Relaxed structures from a DFT study of gaseous RuCl2Br2; name: dibromodichlororuthenium

They can include metastable forms and fragments. An ion may have rearranged or come apart. Learned potentials proposed many of the starting structures.

The neutral form of RuCl2Br2 (2 Br, 2 Cl and 1 Ru atoms, singlet), relaxed in ωB97X-D3(BJ):
5
pbc="F F F"
Ru -0.058 -0.038 0.021
Cl -0.783 -0.111 2.055
Cl -1.24 -1.244 -1.327
Br -0.044 2.141 -0.705
Br 2.125 -0.748 -0.043

The cation of RuCl2Br2 (2 Br, 2 Cl and 1 Ru atoms, charge +1, doublet), relaxed in ωB97X-D3(BJ):
5
pbc="F F F"
Ru -0.098 -0.067 0.038
Cl -0.69 -0.064 2.066
Cl -1.204 -1.229 -1.338
Br -0.068 2.061 -0.696
Br 2.06 -0.701 -0.07

The anion of RuCl2Br2 (2 Br, 2 Cl and 1 Ru atoms, charge -1, quartet), relaxed in ωB97X-D3(BJ):
5
pbc="F F F"
Ru -0.033 -0.023 0.014
Cl -1.841 0.383 1.339
Cl -0.79 -2.134 -0.389
Br 0.69 2.271 0.292
Br 1.974 -0.496 -1.255
